Relaxed point defects in MgZn3Se4 (I-42m)

Each is one defect in a periodic cell, named by the atoms that it adds and removes. Nearby atoms may have rearranged, and its site needn't be the most stable one. Unless it was free, the lattice is the bulk crystal's, which may come from another functional.

One Se vacancy (Mg8Se31Zn24), relaxed in r2SCANh:
63
Lattice="-11.4745 0 0 0 -11.4745 0 5.7373 5.7373 11.4598" pbc="T T T"
Mg -0.028 -11.432 0.012
Zn -8.657 -8.571 0.025
Mg -5.734 -5.739 0.016
Zn -2.874 -2.886 0.017
Zn -2.807 -8.611 0.062
Mg 0.037 -5.819 0.104
Se -10.022 -1.495 1.448
Se -7.188 -9.978 1.453
Se -4.257 -7.222 1.495
Se -7.244 -4.28 1.483
Se -1.463 -4.263 1.494
Se -4.279 -1.479 1.469
Se -1.408 -9.98 1.585
Se -10.047 -7.377 1.646
Zn -8.303 -0.29 2.575
Zn -5.722 -8.595 2.922
Zn -8.633 -5.788 2.873
Zn -2.832 -5.771 2.893
Zn -5.712 -2.926 2.869
Zn -0.022 -2.865 2.923
Zn -2.854 -0.022 2.853
Zn 0.16 -8.969 3.367
Se -7.203 -7.199 4.308
Se -1.371 -7.165 4.306
Se -4.324 -4.367 4.29
Se 1.385 -4.354 4.278
Se -7.106 -1.424 4.293
Se -1.302 -1.276 4.284
Se -4.331 1.39 4.274
Zn 0.174 0.517 5.365
Mg 2.612 2.741 5.614
Zn -5.783 -5.753 5.74
Mg -2.824 -2.803 5.712
Zn -5.737 0.051 5.75
Mg -2.897 -8.572 5.778
Zn -0.029 -5.731 5.756
Mg 2.795 -2.835 5.766
Se 1.33 -1.204 7.065
Se -7.217 1.423 7.139
Se -4.388 -7.112 7.236
Se 1.379 -7.14 7.197
Se -7.15 -4.318 7.188
Se -1.388 -4.303 7.213
Se -4.356 -1.376 7.187
Se -1.372 1.416 7.169
Zn 0.026 -2.752 8.531
Zn -2.876 -5.709 8.597
Zn 2.872 -5.736 8.584
Zn -5.751 -2.848 8.595
Zn -2.848 0.012 8.566
Zn 2.847 -0.012 8.576
Zn -5.793 2.856 8.596
Zn -0.024 2.873 8.603
Se -4.274 -4.239 9.996
Se 1.517 -4.186 9.957
Se -1.491 -1.464 10.006
Se 4.262 -1.456 10.01
Se -4.295 1.433 9.992
Se 1.47 1.478 10.001
Se -1.49 4.278 10.006
Se 4.243 4.268 10.014
Mg 0.053 -5.703 11.401
Zn -2.882 2.828 11.421
